Relaxed structures from a DFT study of these cases:
- a regular Si-Si bond with added N near the interface of nitrided SiO2 on Si(001)
- a regular Si-Si bond near the interface of nitrided SiO2 on Si(001)

They can include metastable forms and reference structures, such as a clean host or a free molecule. Learned potentials proposed many of the starting structures, and made any amorphous part.

A periodic cell (H5N10O79Si169, charge -1), relaxed in r2SCAN:
263
Lattice="12.1738 0 0 0 12.1738 0 0.1774 0.0424 29.7856" pbc="T T T"
O 0.753 5.768 0.123
O 4.867 9.852 0.161
O 7.221 2.597 0.296
Si 10.703 11.725 0.333
Si 1.62 0.29 0.367
Si 4.041 5.386 0.545
Si 8.77 3.052 0.551
O 1.3 3.409 0.629
Si 10.778 7.883 0.595
Si 6.365 10.369 0.604
Si 5.788 1.916 0.659
Si 8.497 6.997 0.725
Si 3.422 9.281 0.72
Si 0.083 6.339 1.552
Si 9.797 1.264 1.728
Si 1.419 2.212 1.742
Si 10.948 9.879 1.806
Si 4.861 3.667 1.895
Si 8.619 4.966 1.882
Si 3.764 7.293 1.87
Si 7.354 8.647 1.895
Si 6.109 0.04 1.996
Si 2.424 10.938 1.963
Si 11.649 1.847 3.093
Si 10.567 5.442 3.085
Si 1.845 6.758 3.117
Si 8.032 0.621 3.211
Si 3.086 2.975 3.243
Si 6.744 4.327 3.192
Si 5.563 7.922 3.237
Si 9.168 9.289 3.239
Si 0.599 10.306 3.242
Si 4.246 11.645 3.293
Si 9.861 7.332 4.436
Si 0.04 0.032 4.523
Si 7.384 2.478 4.527
Si 11.061 3.651 4.517
Si 2.435 4.887 4.48
Si 6.154 6.109 4.594
Si 1.255 8.509 4.58
Si 4.902 9.764 4.563
Si 3.706 1.251 4.68
Si 8.581 11.033 4.654
Si 1.841 0.629 5.944
Si 5.579 1.862 5.941
Si 9.212 3.082 5.883
Si 0.667 4.28 5.907
Si 4.276 5.492 5.875
Si 8.033 6.726 5.861
Si 11.603 7.924 5.911
Si 3.089 9.14 5.92
Si 6.725 10.386 5.934
Si 10.432 11.62 5.953
Si 7.383 8.54 7.244
Si 6.142 0.029 7.305
Si 9.807 1.272 7.282
Si 1.264 2.472 7.289
Si 4.918 3.69 7.266
Si 8.605 4.91 7.254
Si 0.044 6.104 7.266
Si 3.695 7.307 7.267
Si 11.024 9.761 7.279
Si 2.476 10.968 7.276
Si 7.987 0.632 8.635
Si 3.098 3.071 8.64
Si 6.754 4.309 8.608
Si 10.41 5.514 8.64
Si 1.867 6.712 8.632
Si 5.545 7.922 8.601
Si 9.187 9.161 8.63
Si 0.673 10.356 8.646
Si 4.298 11.589 8.637
Si 11.62 1.875 8.655
Si 0.06 0.022 9.983
Si 3.681 1.237 9.995
Si 7.37 2.471 9.959
Si 11.026 3.706 10.005
Si 2.492 4.904 10.007
Si 6.145 6.121 9.994
Si 9.79 7.339 10.001
Si 1.272 8.53 10.007
Si 4.921 9.744 9.971
Si 8.587 10.979 10
Si 5.534 1.852 11.295
Si 9.191 3.092 11.326
Si 6.739 10.362 11.332
Si 10.425 11.587 11.348
Si 1.862 0.621 11.375
Si 0.681 4.28 11.38
Si 4.311 5.551 11.369
Si 7.965 6.716 11.364
Si 11.612 7.953 11.367
Si 3.105 9.13 11.36
Si 4.951 3.689 12.637
Si 6.116 0.029 12.657
Si 9.838 1.273 12.651
Si 8.58 4.885 12.723
Si 12.236 6.125 12.707
Si 7.337 8.539 12.711
Si 11.005 9.775 12.744
Si 2.452 10.934 12.713
Si 1.266 2.441 12.753
Si 3.719 7.364 12.805
Si 7.981 0.685 13.916
Si 3.181 3.05 14.007
Si 4.28 11.566 14.025
Si 11.603 1.828 14.125
Si 6.724 4.276 14.052
Si 10.437 5.466 14.056
Si 1.844 6.728 14.123
Si 9.146 9.169 14.057
Si 0.654 10.334 14.144
Si 5.569 7.989 14.18
Si 7.357 2.444 15.347
Si 9.793 7.294 15.347
Si 8.524 11.074 15.297
Si 3.75 1.224 15.378
Si 2.534 4.84 15.356
Si 11.01 3.693 15.488
Si 6.16 6.056 15.471
Si 4.966 9.894 15.541
Si 12.203 12.142 15.506
Si 1.198 8.51 15.574
Si 5.751 1.292 16.613
Si 1.837 0.898 16.707
Si 9.232 2.777 16.711
Si 0.868 3.877 16.679
Si 4.178 5.822 16.72
Si 7.936 6.966 16.702
Si 6.62 11.233 16.688
Si 10.184 11.926 16.716
Si 3.199 8.894 16.789
Si 11.4 8.034 16.865
H 10.84 9.406 16.894
N 9.85 1.314 17.048
O 3.721 7.361 17.027
O 7.265 8.485 17.003
O 1.36 2.396 17.22
H 5.56 1.839 17.984
O 0.76 4.876 17.965
O 2.29 12.15 17.997
O 8.743 3.501 18.147
O 4.238 5.171 18.224
N 9.951 11.106 18.261
N 3.036 9.501 18.433
O 0.428 10.392 18.421
N 7.181 10.815 18.352
Si 7.065 9.103 18.508
Si 1.956 10.787 18.811
Si 8.407 6.65 18.996
O 5.592 8.717 19.029
Si 8.504 11.672 19.072
Si 11.196 7.427 19.244
Si 11.205 10.489 19.244
O 8.21 1.107 19.32
O 8.144 8.249 19.398
Si 8.321 2.719 19.509
Si 0.853 5.195 19.54
O 7.149 5.799 19.538
Si 4.091 8.744 19.594
Si 3.81 5.601 19.735
N 9.95 6.174 19.654
O 0.435 6.759 19.734
O 3.7 7.205 19.937
O 6.848 3.24 20.015
O 2.353 4.969 20.094
N 10.985 8.948 20.099
O 11.889 4.312 20.283
O 1.985 11.042 20.409
O 11.337 11.649 20.397
Si 6.535 4.729 20.572
O 8.741 11.163 20.614
Si 10.364 4.77 20.676
O 4.942 4.962 20.706
N 9.387 3.287 20.784
O 4.062 9.62 20.969
Si 10.077 11.648 21.419
Si 2.927 10.572 21.629
Si 10.732 8.973 21.817
O 7.345 5.033 21.953
O 9.852 0.876 22.106
O 10.497 5.33 22.221
Si 9.319 2.38 22.286
O 9.425 8.143 22.286
O 3.481 11.933 22.303
O 10.459 10.463 22.433
O 12.029 8.448 22.643
O 2.165 9.701 22.749
O 7.855 2.229 23.022
O 5.852 0.496 23.089
O 10.379 3.001 23.329
Si 7.041 5.656 23.404
Si 10.988 4.479 23.509
O 5.444 5.524 23.484
Si 4.312 0.312 23.555
O 0.424 4.428 23.599
O 7.408 7.223 23.593
Si 0.96 9.106 23.624
Si 8.732 8.157 23.756
Si 6.997 1.229 23.977
O 2.893 5.243 24.01
O 3.857 1.767 24.149
O 8.389 9.65 24.315
O 7.93 0.08 24.58
O 7.783 4.779 24.55
Si 4.365 5.428 24.647
O 1.461 7.925 24.611
O 0.393 10.283 24.568
Si 1.565 4.636 24.708
H 9.634 7.525 24.711
O 4.154 11.395 24.746
O 10.375 5.037 24.897
O 10.3 11.448 25.085
O 6.191 1.963 25.226
Si 8.744 10.998 25.153
Si 4.632 2.454 25.429
O 1.876 3.291 25.544
O 4.652 4.076 25.496
O 4.511 6.782 25.521
Si 8.983 4.64 25.633
Si 11.677 10.922 25.737
O 1.084 5.648 25.852
O 5.362 9.384 25.892
Si 0.906 7.224 25.959
Si 4.357 10.646 26.144
O 9.061 3.142 26.247
O 11.509 7.451 26.222
Si 5.268 7.859 26.468
O 0.365 12.062 26.487
O 2.978 9.992 26.713
O 8.375 10.764 26.709
O 8.735 5.653 26.849
O 6.748 7.355 26.797
N 3.773 2.037 26.89
O 11.273 9.888 26.907
Si 2.294 2.932 27.068
O 1.708 7.756 27.244
O 9.223 8.202 27.261
Si 10.822 8.41 27.32
O 4.854 11.738 27.252
O 10.802 1.491 27.475
Si 8.159 7.008 27.483
Si 9.399 2.269 27.577
O 1.157 2.028 27.738
Si 2.87 8.73 27.736
Si 12.249 0.848 27.761
N 8.237 1.052 27.847
H 7.271 1.349 27.775
O 4.306 7.96 27.774
Si 4.212 0.843 28.042
O 2.35 4.248 28.04
Si 8.447 11.553 28.12
O 9.541 3.317 28.826
O 11.358 8.094 28.797
O 9.867 11.332 28.896
O 2.95 0.412 28.966
O 5.35 1.481 29.001
O 7.297 10.859 29.021
O 7.942 6.788 29.055
H 5.126 5.627 29.169
O 2.56 9.188 29.24
N 0.217 0.109 29.342
Si 2.101 4.702 29.596

A periodic cell (H5N10O79Si169, charge -1), relaxed in r2SCAN:
263
Lattice="12.1738 0 0 0 12.1738 0 0.1774 0.0424 29.7856" pbc="T T T"
O 0.743 5.76 0.137
O 4.863 9.846 0.17
O 7.205 2.598 0.294
Si 10.691 11.726 0.334
Si 1.607 0.288 0.367
Si 8.754 3.053 0.549
Si 4.03 5.387 0.549
O 1.295 3.397 0.622
Si 10.77 7.876 0.59
Si 6.359 10.365 0.617
Si 5.775 1.913 0.657
Si 8.487 6.997 0.716
Si 3.419 9.274 0.726
Si 0.073 6.341 1.563
Si 9.787 1.27 1.731
Si 1.409 2.212 1.748
Si 10.942 9.878 1.801
Si 4.851 3.668 1.897
Si 8.609 4.971 1.881
Si 3.757 7.292 1.88
Si 7.35 8.645 1.901
Si 6.103 0.044 2
Si 2.415 10.937 1.96
Si 11.637 1.86 3.1
Si 10.553 5.453 3.095
Si 1.834 6.77 3.126
Si 8.024 0.633 3.218
Si 3.073 2.987 3.249
Si 6.734 4.338 3.194
Si 5.557 7.93 3.243
Si 9.166 9.295 3.242
Si 0.589 10.318 3.244
Si 4.235 11.658 3.292
Si 0.031 0.046 4.529
Si 7.378 2.495 4.533
Si 11.053 3.667 4.529
Si 2.426 4.903 4.489
Si 9.854 7.345 4.453
Si 6.147 6.122 4.603
Si 1.247 8.526 4.588
Si 4.898 9.781 4.562
Si 3.696 1.263 4.683
Si 8.58 11.043 4.656
Si 5.569 1.883 5.942
Si 9.204 3.105 5.897
Si 0.659 4.306 5.921
Si 4.265 5.518 5.882
Si 8.02 6.747 5.878
Si 11.599 7.941 5.928
Si 3.084 9.17 5.92
Si 6.722 10.401 5.936
Si 1.832 0.649 5.953
Si 10.426 11.636 5.963
Si 6.143 0.048 7.298
Si 9.802 1.294 7.292
Si 1.262 2.499 7.298
Si 4.913 3.716 7.266
Si 8.602 4.937 7.271
Si 0.048 6.13 7.295
Si 3.69 7.346 7.27
Si 7.367 8.564 7.266
Si 11.017 9.78 7.294
Si 2.469 10.991 7.286
Si 7.977 0.656 8.639
Si 3.097 3.11 8.647
Si 6.742 4.339 8.613
Si 5.523 7.955 8.628
Si 9.178 9.183 8.647
Si 4.303 11.617 8.633
Si 11.615 1.909 8.662
Si 10.404 5.553 8.666
Si 1.878 6.768 8.653
Si 0.667 10.379 8.662
Si 0.06 0.057 9.984
Si 3.7 1.27 9.982
Si 7.361 2.5 9.959
Si 11.029 3.741 10.021
Si 2.533 4.965 10.012
Si 6.138 6.147 10.008
Si 9.784 7.376 10.043
Si 4.883 9.784 9.999
Si 8.574 11.006 10.009
Si 1.253 8.569 10.054
Si 1.886 0.653 11.346
Si 5.537 1.884 11.312
Si 9.174 3.125 11.325
Si 0.7 4.393 11.348
Si 6.726 10.367 11.336
Si 10.421 11.623 11.345
Si 4.344 5.574 11.429
Si 7.95 6.726 11.384
Si 11.588 8.012 11.434
Si 3.067 9.196 11.423
Si 6.1 0.037 12.646
Si 9.848 1.315 12.637
Si 1.396 2.557 12.621
Si 5.035 3.706 12.719
Si 8.593 4.903 12.749
Si 7.305 8.541 12.723
Si 12.218 6.174 12.762
Si 3.697 7.402 12.831
Si 10.968 9.864 12.807
Si 2.374 11.017 12.79
Si 7.982 0.656 13.897
Si 11.705 2.094 13.895
Si 3.208 3.124 14.028
Si 4.268 11.596 14.041
Si 10.39 5.564 14.12
Si 9.092 9.18 14.074
Si 6.837 4.234 14.177
Si 1.803 6.856 14.162
Si 5.553 7.987 14.215
Si 0.525 10.559 14.284
Si 2.526 4.938 15.348
Si 8.254 11.007 15.292
Si 3.783 1.273 15.381
Si 7.534 2.32 15.449
Si 11.154 3.778 15.449
Si 9.849 7.414 15.438
Si 12.125 0.471 15.464
Si 6.191 6.056 15.528
Si 4.862 9.884 15.568
Si 1.056 8.617 15.651
H 11.111 10.462 16.263
N 10.626 0.796 16.469
Si 9.698 2.33 16.546
Si 1.875 0.971 16.726
Si 5.772 1.311 16.659
Si 0.964 3.94 16.746
Si 4.169 5.845 16.731
Si 7.98 6.997 16.721
Si 10.019 11.354 16.708
Si 3.096 8.883 16.8
Si 6.447 11.203 16.785
Si 11.655 7.328 16.86
O 3.683 7.374 17.039
O 7.234 8.48 17.037
O 1.498 2.467 17.292
H 5.559 1.877 18.017
O 2.235 12.107 17.956
O 9.343 2.924 18.079
O 0.877 4.79 18.116
O 4.171 5.155 18.218
N 9.78 10.909 18.348
O 0.337 10.409 18.414
N 7.037 10.756 18.434
N 2.954 9.459 18.461
Si 6.985 9.036 18.55
Si 1.881 10.765 18.804
Si 8.447 6.669 19.015
O 5.516 8.626 19.039
Si 11.243 7.36 19.239
Si 8.382 11.506 19.187
O 8.252 0.963 19.29
Si 11.142 10.395 19.281
Si 8.53 2.562 19.443
O 8.105 8.247 19.448
O 7.159 5.827 19.506
Si 4.017 8.683 19.61
O 7.064 3.259 19.717
Si 0.901 5.149 19.67
N 9.958 6.118 19.688
Si 3.826 5.532 19.763
O 0.454 6.707 19.854
O 3.69 7.135 19.993
N 11.008 8.876 20.142
O 2.398 4.909 20.236
O 11.914 4.27 20.387
Si 6.619 4.651 20.45
O 1.924 11.045 20.401
O 11.213 11.61 20.378
O 5.018 4.813 20.609
Si 10.377 4.723 20.716
O 8.635 11.076 20.742
N 9.449 3.185 20.796
O 3.998 9.594 20.964
Si 10.018 11.567 21.473
Si 2.879 10.57 21.613
O 7.362 4.894 21.884
Si 10.753 8.897 21.853
O 9.828 0.797 22.164
Si 9.326 2.315 22.316
O 10.44 5.271 22.268
O 9.44 8.078 22.309
O 3.453 11.928 22.281
O 10.482 10.393 22.46
O 12.035 8.373 22.701
O 2.119 9.718 22.747
O 7.848 2.176 23.028
O 5.824 0.47 23.075
Si 7.041 5.568 23.319
O 10.378 2.94 23.364
O 5.443 5.428 23.414
Si 4.282 0.297 23.541
Si 10.977 4.426 23.542
O 7.377 7.148 23.491
O 0.415 4.401 23.602
Si 0.96 9.085 23.65
Si 8.692 8.076 23.749
Si 6.976 1.177 23.977
O 2.894 5.222 23.992
O 3.84 1.756 24.138
O 8.366 9.572 24.326
O 7.796 4.737 24.494
Si 4.382 5.394 24.602
O 1.516 7.928 24.634
O 0.373 10.251 24.594
O 7.886 12.177 24.568
Si 1.567 4.623 24.699
H 9.538 7.412 24.733
O 4.112 11.385 24.734
O 10.377 4.98 24.936
O 10.265 11.393 25.088
O 6.174 1.917 25.224
Si 8.711 10.932 25.157
Si 4.621 2.433 25.421
O 1.879 3.283 25.54
O 4.66 4.056 25.478
O 4.56 6.761 25.451
Si 8.955 4.606 25.623
O 1.087 5.64 25.838
Si 11.65 10.899 25.751
O 5.34 9.38 25.861
Si 0.92 7.214 25.958
Si 4.332 10.635 26.131
O 9.01 3.111 26.245
O 11.521 7.46 26.192
Si 5.268 7.848 26.426
O 0.33 12.057 26.481
O 2.962 9.973 26.711
O 8.349 10.725 26.719
O 8.679 5.623 26.83
O 6.752 7.377 26.777
N 3.765 2.028 26.887
O 11.264 9.879 26.939
Si 2.286 2.926 27.068
O 9.233 8.166 27.244
O 4.832 11.726 27.241
O 1.7 7.729 27.264
Si 10.827 8.387 27.316
O 10.784 1.492 27.477
Si 8.148 6.993 27.469
Si 9.372 2.253 27.578
H 7.252 1.318 27.747
O 1.144 2.021 27.726
O 4.3 7.926 27.728
Si 2.87 8.707 27.731
Si 12.23 0.846 27.758
N 8.217 1.028 27.842
Si 4.199 0.832 28.039
O 2.339 4.242 28.04
Si 8.433 11.532 28.121
O 9.516 3.309 28.82
O 11.358 8.051 28.791
O 9.854 11.329 28.897
O 2.935 0.41 28.963
O 5.337 1.467 29.001
O 7.934 6.784 29.044
O 7.287 10.845 29.03
H 5.114 5.633 29.174
O 2.574 9.166 29.237
N 0.203 0.111 29.34
Si 2.091 4.698 29.598

A periodic cell (H5N10O79Si169, net moment 1 μB), relaxed in r2SCAN:
263
Lattice="12.1738 0 0 0 12.1738 0 0.1774 0.0424 29.7856" pbc="T T T"
O 0.752 5.766 0.129
O 4.865 9.846 0.168
O 7.219 2.591 0.304
Si 10.701 11.719 0.335
Si 1.617 0.285 0.368
Si 4.04 5.382 0.547
Si 8.768 3.047 0.554
O 1.297 3.408 0.637
Si 10.774 7.877 0.597
Si 6.363 10.364 0.607
Si 5.786 1.911 0.661
Si 8.494 6.992 0.728
Si 3.419 9.276 0.722
Si 0.081 6.336 1.556
Si 9.796 1.258 1.732
Si 1.417 2.208 1.745
Si 10.946 9.873 1.809
Si 4.859 3.662 1.897
Si 8.617 4.961 1.885
Si 3.762 7.288 1.872
Si 7.352 8.642 1.899
Si 6.108 0.035 1.999
Si 2.422 10.933 1.966
Si 11.648 1.841 3.096
Si 10.566 5.437 3.088
Si 1.844 6.753 3.12
Si 8.031 0.615 3.213
Si 3.085 2.97 3.246
Si 6.742 4.321 3.194
Si 5.561 7.917 3.239
Si 9.167 9.284 3.242
Si 0.598 10.301 3.244
Si 4.244 11.64 3.295
Si 9.86 7.326 4.439
Si 0.039 0.026 4.526
Si 7.382 2.473 4.529
Si 11.061 3.646 4.519
Si 2.435 4.882 4.483
Si 6.153 6.104 4.596
Si 1.254 8.504 4.582
Si 4.901 9.759 4.565
Si 3.705 1.245 4.682
Si 8.58 11.027 4.656
Si 1.841 0.623 5.947
Si 5.578 1.857 5.943
Si 9.211 3.077 5.885
Si 0.667 4.275 5.909
Si 4.275 5.487 5.877
Si 8.031 6.72 5.863
Si 11.602 7.918 5.913
Si 3.088 9.134 5.923
Si 6.724 10.38 5.935
Si 10.432 11.614 5.954
Si 7.381 8.535 7.246
Si 6.142 0.023 7.304
Si 9.806 1.267 7.283
Si 1.265 2.466 7.291
Si 4.919 3.686 7.269
Si 8.603 4.904 7.255
Si 0.045 6.099 7.267
Si 3.695 7.303 7.27
Si 11.023 9.755 7.279
Si 2.476 10.961 7.279
Si 7.986 0.626 8.634
Si 3.1 3.066 8.643
Si 6.753 4.306 8.611
Si 10.409 5.51 8.639
Si 1.867 6.707 8.634
Si 5.545 7.917 8.606
Si 9.186 9.155 8.63
Si 0.673 10.347 8.647
Si 4.301 11.582 8.638
Si 11.62 1.869 8.653
Si 0.062 0.015 9.979
Si 3.685 1.23 9.995
Si 7.368 2.465 9.958
Si 11.027 3.702 10.001
Si 2.495 4.899 10.008
Si 6.145 6.117 9.998
Si 9.789 7.333 10.001
Si 1.271 8.523 10.011
Si 4.918 9.739 9.977
Si 8.585 10.973 9.999
Si 5.536 1.849 11.302
Si 9.19 3.092 11.32
Si 6.742 10.356 11.336
Si 10.428 11.577 11.341
Si 1.865 0.61 11.37
Si 0.679 4.278 11.376
Si 4.311 5.548 11.375
Si 7.965 6.715 11.366
Si 11.609 7.942 11.368
Si 3.103 9.122 11.366
Si 9.842 1.268 12.633
Si 4.952 3.683 12.644
Si 6.109 0.019 12.66
Si 1.279 2.438 12.737
Si 8.576 4.881 12.72
Si 12.236 6.116 12.712
Si 7.333 8.536 12.719
Si 11.004 9.768 12.742
Si 2.45 10.931 12.717
Si 3.716 7.358 12.812
Si 7.995 0.682 13.909
Si 3.177 3.045 14.012
Si 4.277 11.557 14.036
Si 11.61 1.823 14.103
Si 6.723 4.287 14.06
Si 10.426 5.467 14.058
Si 1.839 6.723 14.13
Si 9.155 9.151 14.061
Si 0.652 10.315 14.145
Si 5.566 7.984 14.188
Si 7.338 2.429 15.327
Si 8.5 11.061 15.281
Si 3.747 1.221 15.38
Si 2.532 4.835 15.36
Si 9.791 7.284 15.366
Si 11.037 3.683 15.46
Si 6.156 6.057 15.488
Si 12.22 12.15 15.478
Si 1.195 8.501 15.586
Si 4.958 9.883 15.55
Si 5.747 1.288 16.625
Si 1.84 0.892 16.727
Si 9.228 2.8 16.697
Si 0.873 3.875 16.696
Si 4.171 5.814 16.734
Si 7.932 6.965 16.72
Si 6.613 11.222 16.703
Si 10.194 11.888 16.709
Si 3.191 8.886 16.804
N 9.841 1.304 16.898
Si 11.4 8.028 16.88
H 10.837 9.4 16.9
O 3.712 7.353 17.034
O 7.268 8.488 17.013
O 1.341 2.385 17.23
H 5.566 1.845 17.992
O 0.755 4.873 17.974
O 2.289 12.142 18.009
O 8.775 3.485 18.145
O 4.23 5.16 18.233
N 9.946 11.121 18.261
N 3.023 9.49 18.444
O 0.418 10.402 18.418
N 7.175 10.807 18.361
Si 7.054 9.094 18.521
Si 1.949 10.778 18.827
Si 8.403 6.649 19.016
O 5.578 8.712 19.027
Si 8.492 11.664 19.085
O 8.236 1.11 19.262
Si 11.192 7.425 19.258
Si 11.202 10.489 19.253
O 8.132 8.247 19.415
Si 8.329 2.718 19.516
O 7.148 5.785 19.541
Si 0.849 5.193 19.554
Si 4.081 8.735 19.609
Si 3.808 5.59 19.748
N 9.948 6.174 19.664
O 0.432 6.758 19.741
O 3.698 7.195 19.946
O 6.851 3.231 20.001
O 2.348 4.961 20.101
N 10.978 8.952 20.101
O 11.882 4.307 20.285
O 1.972 11.028 20.421
O 11.323 11.659 20.392
Si 6.534 4.716 20.581
O 8.733 11.171 20.621
Si 10.362 4.769 20.691
O 4.941 4.943 20.708
N 9.385 3.283 20.789
O 4.057 9.619 20.974
Si 10.074 11.652 21.43
Si 2.923 10.569 21.644
Si 10.732 8.973 21.828
O 7.344 5.016 21.957
O 9.845 0.88 22.106
O 10.495 5.328 22.231
Si 9.311 2.382 22.302
O 9.426 8.144 22.29
O 3.478 11.935 22.303
O 10.461 10.466 22.434
O 12.036 8.449 22.637
O 2.168 9.696 22.762
O 7.846 2.227 23.025
O 5.847 0.493 23.092
O 10.375 3.002 23.336
Si 7.038 5.648 23.41
Si 10.988 4.479 23.524
O 5.441 5.516 23.484
Si 4.307 0.311 23.562
O 0.422 4.424 23.603
O 7.406 7.217 23.583
Si 0.96 9.099 23.634
Si 8.726 8.152 23.761
Si 6.99 1.224 23.985
O 2.89 5.239 24.014
O 3.854 1.766 24.153
O 8.387 9.647 24.315
O 7.93 0.077 24.576
O 7.784 4.775 24.554
O 1.455 7.914 24.615
O 0.386 10.276 24.571
Si 1.564 4.631 24.715
Si 4.363 5.424 24.651
H 9.628 7.516 24.714
O 4.146 11.39 24.746
O 10.373 5.035 24.908
O 10.297 11.442 25.086
O 6.187 1.957 25.233
Si 8.74 10.994 25.157
Si 4.627 2.451 25.435
O 1.874 3.285 25.548
O 4.651 4.073 25.5
O 4.511 6.78 25.52
Si 8.98 4.637 25.643
Si 11.673 10.918 25.743
O 1.078 5.641 25.857
O 5.358 9.382 25.892
Si 0.901 7.217 25.966
Si 4.352 10.641 26.146
O 11.504 7.448 26.225
O 9.059 3.137 26.251
Si 5.265 7.857 26.47
O 0.363 12.058 26.49
O 2.972 9.987 26.715
O 8.371 10.761 26.712
O 6.746 7.354 26.798
N 3.77 2.033 26.895
O 8.729 5.65 26.858
O 11.269 9.885 26.913
Si 2.29 2.927 27.074
O 1.704 7.75 27.249
O 9.219 8.198 27.266
Si 10.818 8.406 27.325
O 4.849 11.734 27.253
O 10.799 1.484 27.479
Si 8.154 7.006 27.488
Si 9.397 2.264 27.582
O 1.154 2.023 27.745
Si 2.867 8.726 27.739
Si 12.246 0.844 27.764
H 7.267 1.344 27.775
O 4.303 7.955 27.776
N 8.233 1.048 27.851
Si 4.209 0.837 28.045
O 2.345 4.244 28.044
Si 8.443 11.549 28.123
O 9.54 3.312 28.831
O 11.355 8.09 28.802
O 9.862 11.327 28.901
O 2.948 0.406 28.971
O 5.348 1.474 29.005
O 7.294 10.853 29.025
O 7.935 6.786 29.061
H 5.127 5.623 29.174
O 2.557 9.184 29.244
N 0.214 0.103 29.346
Si 2.098 4.698 29.6
